Relaxed structures from a DFT study of interstitial H at the 30° Shockley partial in Ge (Fd-3m)

They can include metastable forms and reference structures, such as a clean host or a free molecule. Learned potentials proposed many of the starting structures, and made any amorphous part.

The defect in the dipole's cell (Ge576H, charge +1), relaxed in r2SCAN:
577
Lattice="21.4749 -19.7064 0.976 20.3655 19.7064 -0.8394 0 0 16.0607" pbc="T T T"
Ge 12.512 9.425 -0.335
Ge 28.772 10.252 -0.281
Ge 17.221 6.145 -0.164
Ge 26.497 6.958 -0.189
Ge 19.523 9.418 -0.153
Ge 26.472 9.41 -0.202
Ge 14.852 10.234 -0.218
Ge 21.843 10.233 -0.151
Ge 14.878 12.704 -0.192
Ge 24.166 13.514 -0.151
Ge 21.945 2.861 -0.051
Ge 17.277 3.685 -0.093
Ge 24.251 3.682 -0.075
Ge 24.189 6.138 -0.138
Ge 19.544 6.957 -0.136
Ge 21.851 12.694 -0.121
Ge 17.217 13.515 -0.13
Ge 24.206 15.973 -0.081
Ge 17.28 15.978 -0.045
Ge 19.619 16.808 -0.028
Ge 19.747 -0.414 0.091
Ge 15.196 0.405 0.075
Ge 22.048 0.403 0.072
Ge 19.892 -2.871 0.196
Ge 12.931 -0.429 0.154
Ge 12.969 -2.901 0.286
Ge 26.892 -2.856 0.275
Ge 29.336 -6.94 0.429
Ge 10.747 -6.303 0.457
Ge 31.672 -6.082 0.53
Ge 10.739 -3.895 0.455
Ge 31.679 -3.584 0.472
Ge 8.408 -7.022 0.58
Ge 6.141 -2.891 0.695
Ge 34.069 -2.854 0.866
Ge 6.206 -0.406 0.87
Ge 3.949 0.432 0.972
Ge 41.291 -0.425 1.115
Ge 39.001 0.412 1.18
Ge 4.234 2.89 1.204
Ge 34.41 -0.423 1.295
Ge 32.241 0.642 1.275
Ge 6.602 3.692 1.278
Ge 6.649 6.159 1.369
Ge 34.581 3.768 1.481
Ge 34.592 6.206 1.536
Ge 8.997 6.945 1.581
Ge 11.345 10.275 1.643
Ge 32.274 3.03 1.679
Ge 13.709 6.139 1.746
Ge 29.961 7.006 1.677
Ge 29.943 9.446 1.698
Ge 9.598 -0.652 1.79
Ge 11.432 2.813 1.752
Ge 13.753 3.672 1.832
Ge 27.67 6.145 1.806
Ge 16.038 6.958 1.827
Ge 16.026 9.424 1.805
Ge 18.355 10.236 1.85
Ge 25.314 10.225 1.814
Ge 25.312 12.677 1.838
Ge 18.457 2.863 1.939
Ge 25.43 2.864 1.932
Ge 20.772 3.678 1.945
Ge 27.731 3.687 1.866
Ge 20.712 6.137 1.881
Ge 23.026 6.952 1.87
Ge 23.001 9.409 1.853
Ge 18.372 12.699 1.882
Ge 20.698 13.517 1.894
Ge 23.075 16.808 1.949
Ge 25.558 0.407 2.037
Ge 20.753 15.978 1.974
Ge 16.284 -0.419 2.135
Ge 23.255 -0.415 2.072
Ge 30.185 -0.374 2.053
Ge 11.746 0.385 2.134
Ge 18.585 0.406 2.094
Ge 18.762 -16.819 2.198
Ge 21.084 -15.988 2.173
Ge 21.072 -3.687 2.213
Ge 16.422 -2.877 2.227
Ge 23.387 -2.871 2.219
Ge 21.141 -13.526 2.253
Ge 16.531 -12.687 2.304
Ge 23.466 -12.706 2.266
Ge 16.53 -10.236 2.334
Ge 23.487 -10.242 2.3
Ge 18.841 -9.42 2.296
Ge 25.816 -9.426 2.347
Ge 18.817 -6.962 2.283
Ge 25.808 -6.959 2.326
Ge 14.174 -6.167 2.348
Ge 21.131 -6.146 2.273
Ge 14.128 -3.711 2.292
Ge 28.104 -3.662 2.325
Ge 28.138 -6.132 2.407
Ge 9.581 -3.008 2.429
Ge 30.434 -2.81 2.416
Ge 30.493 -10.275 2.513
Ge 11.897 -9.465 2.456
Ge 11.882 -7.025 2.477
Ge 32.838 -6.944 2.579
Ge 7.254 -6.217 2.605
Ge 7.276 -3.777 2.649
Ge 35.19 -6.169 2.783
Ge 7.578 0.38 2.796
Ge 35.235 -3.704 2.879
Ge 37.599 -2.895 2.943
Ge 2.835 -0.425 2.972
Ge 0.55 0.417 3.037
Ge 37.849 -0.431 3.174
Ge 35.577 0.395 3.322
Ge 7.801 2.827 3.269
Ge 35.677 2.88 3.458
Ge 10.175 6.084 3.624
Ge 33.433 6.997 3.566
Ge 10.171 3.588 3.685
Ge 31.149 3.807 3.73
Ge 31.11 6.23 3.673
Ge 12.509 6.941 3.726
Ge 12.512 9.426 3.68
Ge 28.789 10.237 3.731
Ge 26.51 6.96 3.821
Ge 26.479 9.414 3.811
Ge 14.849 10.24 3.801
Ge 14.87 12.713 3.831
Ge 14.947 2.855 3.884
Ge 28.894 2.874 3.874
Ge 17.271 3.678 3.924
Ge 24.261 3.679 3.935
Ge 17.215 6.14 3.852
Ge 24.201 6.137 3.874
Ge 19.539 6.954 3.879
Ge 19.522 9.416 3.86
Ge 21.843 10.233 3.862
Ge 21.858 12.695 3.891
Ge 17.209 13.519 3.891
Ge 24.177 13.514 3.861
Ge 24.227 15.975 3.928
Ge 21.954 2.862 3.962
Ge 17.265 15.983 3.978
Ge 19.601 16.808 3.993
Ge 19.791 -0.414 4.092
Ge 26.71 -0.402 4.071
Ge 15.072 0.401 4.122
Ge 22.091 0.404 4.071
Ge 29.014 0.413 4.073
Ge 22.221 -16.816 4.175
Ge 17.619 -15.99 4.227
Ge 24.559 -15.985 4.194
Ge 17.595 -3.696 4.235
Ge 24.572 -3.688 4.249
Ge 19.899 -2.872 4.208
Ge 12.764 -0.455 4.231
Ge 17.668 -13.529 4.298
Ge 24.622 -13.523 4.278
Ge 19.983 -12.706 4.269
Ge 26.961 -12.711 4.342
Ge 19.997 -10.244 4.301
Ge 22.317 -9.426 4.304
Ge 15.346 -6.976 4.343
Ge 22.3 -6.964 4.289
Ge 17.653 -6.153 4.291
Ge 24.623 -6.15 4.318
Ge 12.97 -2.903 4.308
Ge 26.889 -2.855 4.292
Ge 13.069 -10.274 4.43
Ge 26.989 -10.24 4.369
Ge 15.368 -9.429 4.351
Ge 29.336 -6.942 4.444
Ge 29.326 -9.426 4.491
Ge 10.7 -6.175 4.481
Ge 31.671 -6.082 4.548
Ge 10.682 -3.711 4.487
Ge 31.685 -3.589 4.499
Ge 8.405 -7.021 4.596
Ge 6.185 -2.923 4.7
Ge 6.403 -0.456 4.816
Ge 32.178 0.593 4.794
Ge 34.073 -2.838 4.876
Ge 4.101 0.411 4.936
Ge 41.222 -0.425 5.163
Ge 38.93 0.411 5.239
Ge 4.257 2.88 5.206
Ge 34.335 -0.398 5.282
Ge 6.616 3.684 5.274
Ge 6.658 6.154 5.373
Ge 34.556 3.753 5.489
Ge 34.584 6.192 5.553
Ge 9.002 6.944 5.59
Ge 32.29 2.88 5.664
Ge 29.968 6.991 5.718
Ge 29.947 9.434 5.725
Ge 11.345 10.275 5.658
Ge 11.402 2.795 5.782
Ge 13.698 6.126 5.765
Ge 27.668 6.147 5.825
Ge 16.031 6.949 5.842
Ge 16.024 9.417 5.818
Ge 25.312 10.221 5.828
Ge 18.462 2.863 5.95
Ge 13.736 3.654 5.852
Ge 27.723 3.692 5.877
Ge 20.714 6.137 5.892
Ge 23.028 6.951 5.879
Ge 23 9.408 5.865
Ge 18.354 10.231 5.863
Ge 18.376 12.695 5.892
Ge 25.308 12.672 5.858
Ge 20.703 13.516 5.905
Ge 25.425 2.863 5.952
Ge 20.775 3.679 5.955
Ge 20.762 15.977 5.98
Ge 23.086 16.809 5.953
Ge 16.321 -0.421 6.1
Ge 23.241 -0.416 6.104
Ge 30.32 -0.349 6.082
Ge 18.611 0.407 6.075
Ge 25.54 0.404 6.07
Ge 18.748 -16.821 6.221
Ge 21.072 -15.987 6.194
Ge 21.07 -3.689 6.229
Ge 16.426 -2.879 6.233
Ge 23.383 -2.873 6.235
Ge 21.134 -13.526 6.271
Ge 16.524 -12.695 6.319
Ge 23.459 -12.703 6.284
Ge 23.483 -10.241 6.316
Ge 18.838 -9.423 6.313
Ge 18.814 -6.965 6.302
Ge 25.807 -6.961 6.342
Ge 21.128 -6.148 6.29
Ge 14.133 -3.716 6.311
Ge 28.105 -3.666 6.337
Ge 11.575 0.359 6.254
Ge 16.527 -10.241 6.35
Ge 11.898 -9.471 6.441
Ge 25.813 -9.426 6.364
Ge 11.886 -7.032 6.439
Ge 14.179 -6.172 6.354
Ge 28.136 -6.135 6.421
Ge 30.427 -2.796 6.428
Ge 30.494 -10.276 6.526
Ge 32.836 -6.945 6.595
Ge 7.247 -6.222 6.625
Ge 9.549 -2.998 6.577
Ge 7.254 -3.785 6.697
Ge 35.179 -6.151 6.806
Ge 35.221 -3.677 6.9
Ge 2.9 -0.422 6.926
Ge 7.397 0.419 6.916
Ge 37.584 -2.884 6.969
Ge 0.609 0.417 7.003
Ge 37.739 -0.417 7.238
Ge 9.531 -0.646 7.25
Ge 35.429 0.436 7.349
Ge 7.766 2.851 7.302
Ge 35.653 2.903 7.48
Ge 10.166 6.089 7.643
Ge 33.427 7.003 7.582
Ge 10.154 3.595 7.706
Ge 31.161 3.706 7.702
Ge 31.129 6.162 7.703
Ge 12.504 6.941 7.742
Ge 12.513 9.425 7.693
Ge 28.776 10.244 7.738
Ge 26.499 6.957 7.835
Ge 26.473 9.409 7.825
Ge 14.852 10.237 7.812
Ge 14.877 12.709 7.835
Ge 14.962 2.854 7.895
Ge 28.874 2.885 7.893
Ge 17.278 3.684 7.935
Ge 24.25 3.681 7.948
Ge 17.222 6.144 7.865
Ge 24.191 6.138 7.889
Ge 19.544 6.956 7.891
Ge 19.524 9.417 7.874
Ge 21.844 10.232 7.876
Ge 21.853 12.693 7.906
Ge 17.217 13.517 7.899
Ge 24.167 13.513 7.877
Ge 24.208 15.972 7.947
Ge 29.026 0.43 8.009
Ge 21.945 2.86 7.976
Ge 17.283 15.98 7.981
Ge 19.622 16.808 8.001
Ge 19.749 -0.416 8.114
Ge 26.732 -0.411 8.086
Ge 15.196 0.404 8.103
Ge 22.051 0.402 8.09
Ge 22.234 -16.817 8.18
Ge 17.608 -15.99 8.249
Ge 24.571 -15.988 8.196
Ge 19.891 -2.873 8.224
Ge 12.931 -0.429 8.183
Ge 17.661 -13.529 8.316
Ge 24.628 -13.526 8.286
Ge 19.979 -12.707 8.286
Ge 19.996 -10.246 8.317
Ge 22.316 -9.427 8.32
Ge 22.3 -6.965 8.305
Ge 17.641 -6.152 8.308
Ge 24.622 -6.15 8.333
Ge 17.587 -3.693 8.251
Ge 24.568 -3.689 8.264
Ge 12.969 -2.901 8.316
Ge 26.889 -2.865 8.304
Ge 26.967 -12.72 8.351
Ge 13.05 -10.254 8.448
Ge 26.989 -10.248 8.382
Ge 15.361 -9.433 8.368
Ge 15.334 -6.98 8.361
Ge 29.325 -9.431 8.505
Ge 29.329 -6.947 8.46
Ge 10.747 -6.305 8.486
Ge 10.739 -3.897 8.484
Ge 31.663 -3.601 8.505
Ge 8.41 -7.028 8.604
Ge 31.665 -6.094 8.566
Ge 6.142 -2.89 8.722
Ge 34.034 -2.83 8.908
Ge 6.21 -0.405 8.895
Ge 3.954 0.433 8.996
Ge 41.299 -0.427 9.139
Ge 39.011 0.414 9.199
Ge 4.235 2.89 9.232
Ge 6.603 3.692 9.308
Ge 34.251 -0.38 9.376
Ge 6.65 6.159 9.399
Ge 34.56 3.76 9.529
Ge 34.582 6.2 9.572
Ge 8.998 6.944 9.611
Ge 29.953 7.018 9.701
Ge 29.939 9.455 9.725
Ge 11.347 10.269 9.674
Ge 9.599 -0.652 9.819
Ge 11.433 2.813 9.782
Ge 32.252 2.999 9.758
Ge 13.71 6.138 9.776
Ge 27.663 6.155 9.838
Ge 16.028 9.422 9.832
Ge 25.313 10.225 9.842
Ge 13.754 3.671 9.862
Ge 27.71 3.701 9.897
Ge 20.711 6.138 9.909
Ge 16.039 6.957 9.855
Ge 23.025 6.953 9.896
Ge 23.001 9.41 9.881
Ge 18.357 10.234 9.878
Ge 18.376 12.697 9.908
Ge 25.313 12.678 9.866
Ge 20.701 13.515 9.922
Ge 18.457 2.863 9.968
Ge 25.415 2.867 9.962
Ge 20.771 3.679 9.972
Ge 20.76 15.976 10.001
Ge 23.08 16.807 9.977
Ge 23.233 -0.417 10.101
Ge 30.082 -0.393 10.077
Ge 18.585 0.406 10.12
Ge 25.525 0.409 10.062
Ge 18.767 -16.82 10.229
Ge 21.086 -15.987 10.202
Ge 21.068 -3.69 10.243
Ge 23.38 -2.873 10.249
Ge 16.285 -0.419 10.163
Ge 11.747 0.385 10.163
Ge 21.141 -13.527 10.283
Ge 16.524 -12.693 10.339
Ge 23.466 -12.707 10.296
Ge 23.484 -10.244 10.331
Ge 18.837 -9.423 10.326
Ge 18.814 -6.966 10.313
Ge 21.127 -6.149 10.303
Ge 14.128 -3.711 10.321
Ge 16.422 -2.877 10.257
Ge 16.526 -10.241 10.365
Ge 25.813 -9.43 10.377
Ge 25.801 -6.966 10.358
Ge 14.173 -6.167 10.377
Ge 28.13 -6.144 10.44
Ge 28.085 -3.678 10.356
Ge 30.407 -2.82 10.44
Ge 32.236 0.645 10.408
Ge 30.493 -10.276 10.543
Ge 11.896 -9.463 10.485
Ge 11.881 -7.023 10.507
Ge 9.582 -3.008 10.458
Ge 32.842 -6.952 10.607
Ge 7.253 -6.215 10.629
Ge 7.276 -3.776 10.675
Ge 35.191 -6.164 10.809
Ge 7.578 0.379 10.826
Ge 35.236 -3.695 10.896
Ge 37.607 -2.898 10.97
Ge 2.849 -0.426 10.995
Ge 0.569 0.418 11.056
Ge 37.889 -0.439 11.196
Ge 35.624 0.393 11.304
Ge 7.801 2.827 11.299
Ge 35.697 2.879 11.483
Ge 33.429 7.006 11.599
Ge 10.172 3.587 11.715
Ge 31.102 3.883 11.731
Ge 10.175 6.083 11.655
Ge 31.088 6.291 11.718
Ge 12.514 9.423 11.71
Ge 12.51 6.939 11.756
Ge 26.475 9.42 11.841
Ge 14.852 10.236 11.827
Ge 28.781 10.253 11.754
Ge 14.948 2.856 11.914
Ge 28.868 2.888 11.902
Ge 17.216 6.14 11.881
Ge 24.195 6.141 11.904
Ge 19.539 6.954 11.908
Ge 26.502 6.968 11.852
Ge 19.523 9.416 11.89
Ge 21.844 10.233 11.892
Ge 14.876 12.707 11.853
Ge 21.859 12.695 11.921
Ge 17.215 13.513 11.918
Ge 24.178 13.514 11.891
Ge 28.894 0.415 12.045
Ge 21.947 2.863 11.992
Ge 17.272 3.678 11.954
Ge 24.252 3.684 11.966
Ge 17.275 15.975 12.002
Ge 24.229 15.975 11.959
Ge 19.611 16.805 12.019
Ge 19.781 -0.414 12.122
Ge 26.628 -0.413 12.113
Ge 22.075 0.406 12.101
Ge 22.227 -16.816 12.203
Ge 24.563 -15.984 12.223
Ge 19.896 -2.871 12.239
Ge 15.074 0.402 12.152
Ge 17.633 -15.985 12.257
Ge 17.672 -13.525 12.328
Ge 24.625 -13.522 12.308
Ge 19.987 -12.704 12.298
Ge 19.997 -10.243 12.331
Ge 22.316 -9.426 12.334
Ge 22.296 -6.966 12.32
Ge 17.651 -6.152 12.321
Ge 24.618 -6.153 12.349
Ge 17.593 -3.696 12.265
Ge 24.561 -3.693 12.281
Ge 12.971 -2.901 12.337
Ge 26.876 -2.861 12.323
Ge 12.765 -0.453 12.261
Ge 26.963 -12.71 12.372
Ge 26.989 -10.24 12.399
Ge 15.367 -9.426 12.382
Ge 15.345 -6.974 12.373
Ge 13.067 -10.268 12.462
Ge 29.328 -9.428 12.522
Ge 29.336 -6.944 12.474
Ge 10.7 -6.171 12.51
Ge 10.682 -3.708 12.517
Ge 31.686 -3.599 12.514
Ge 8.401 -7.01 12.623
Ge 31.675 -6.092 12.574
Ge 6.187 -2.924 12.73
Ge 6.404 -0.457 12.847
Ge 34.077 -2.854 12.905
Ge 4.101 0.41 12.968
Ge 32.291 0.639 12.98
Ge 41.258 -0.429 13.18
Ge 38.982 0.415 13.244
Ge 4.258 2.88 13.238
Ge 34.441 -0.42 13.293
Ge 6.617 3.683 13.304
Ge 6.659 6.154 13.404
Ge 34.585 3.766 13.511
Ge 32.283 2.998 13.648
Ge 34.592 6.206 13.583
Ge 9.003 6.943 13.621
Ge 29.941 7.043 13.748
Ge 11.347 10.273 13.688
Ge 11.402 2.795 13.813
Ge 13.699 6.126 13.797
Ge 16.025 9.416 13.848
Ge 29.934 9.473 13.755
Ge 13.736 3.653 13.883
Ge 27.712 3.699 13.911
Ge 20.713 6.139 13.924
Ge 27.658 6.156 13.856
Ge 16.032 6.949 13.873
Ge 23.027 6.953 13.912
Ge 23 9.409 13.898
Ge 18.356 10.23 13.894
Ge 25.311 10.224 13.861
Ge 18.378 12.694 13.924
Ge 25.307 12.675 13.89
Ge 20.704 13.515 13.936
Ge 30.231 -0.358 13.98
Ge 18.461 2.865 13.982
Ge 25.414 2.869 13.983
Ge 20.774 3.681 13.988
Ge 20.763 15.977 14.012
Ge 23.087 16.809 13.985
Ge 16.32 -0.42 14.132
Ge 23.212 -0.417 14.139
Ge 18.61 0.408 14.109
Ge 25.498 0.411 14.112
Ge 18.764 -16.817 14.247
Ge 21.084 -15.983 14.222
Ge 21.14 -13.522 14.3
Ge 16.531 -12.687 14.348
Ge 23.464 -12.7 14.314
Ge 23.487 -10.237 14.346
Ge 18.84 -9.42 14.343
Ge 18.814 -6.964 14.333
Ge 21.127 -6.148 14.321
Ge 14.133 -3.713 14.342
Ge 21.067 -3.69 14.261
Ge 16.426 -2.877 14.264
Ge 23.378 -2.872 14.268
Ge 11.575 0.36 14.285
Ge 16.529 -10.235 14.38
Ge 25.817 -9.422 14.394
Ge 25.811 -6.955 14.372
Ge 14.179 -6.168 14.385
Ge 28.105 -3.655 14.368
Ge 30.439 -2.793 14.438
Ge 11.896 -9.463 14.472
Ge 11.886 -7.025 14.47
Ge 28.142 -6.127 14.451
Ge 30.495 -10.277 14.557
Ge 32.84 -6.947 14.624
Ge 9.549 -2.998 14.608
Ge 7.246 -6.22 14.658
Ge 7.254 -3.783 14.73
Ge 35.19 -6.168 14.829
Ge 35.238 -3.701 14.922
Ge 7.394 0.418 14.95
Ge 37.599 -2.894 14.991
Ge 2.901 -0.422 14.961
Ge 0.611 0.417 15.038
Ge 37.816 -0.427 15.228
Ge 9.53 -0.645 15.282
Ge 7.765 2.85 15.333
Ge 35.538 0.418 15.351
Ge 35.67 2.894 15.498
Ge 33.431 7.013 15.61
Ge 10.153 3.595 15.737
Ge 31.151 3.769 15.718
Ge 10.166 6.088 15.674
Ge 31.118 6.21 15.705
H 32.001 0.63 15.789
Ge 12.504 6.941 15.773
Ge 14.961 2.855 15.927
Ge 28.884 2.877 15.908
Ge 29.035 0.417 16.025
Ge 26.73 -0.404 16.093
Ge 22.236 -16.816 16.213
Ge 24.573 -15.987 16.228
Ge 17.619 -15.987 16.273
Ge 17.668 -13.526 16.343
Ge 24.63 -13.524 16.317
Ge 19.984 -12.705 16.315
Ge 19.999 -10.243 16.347
Ge 22.303 -6.963 16.335
Ge 17.643 -6.149 16.339
Ge 17.587 -3.691 16.282
Ge 24.572 -3.686 16.294
Ge 26.969 -12.717 16.382
Ge 26.992 -10.244 16.412
Ge 15.364 -9.428 16.398
Ge 22.319 -9.424 16.351
Ge 15.336 -6.975 16.391
Ge 24.625 -6.147 16.363
Ge 13.053 -10.246 16.477
Ge 29.329 -9.426 16.535
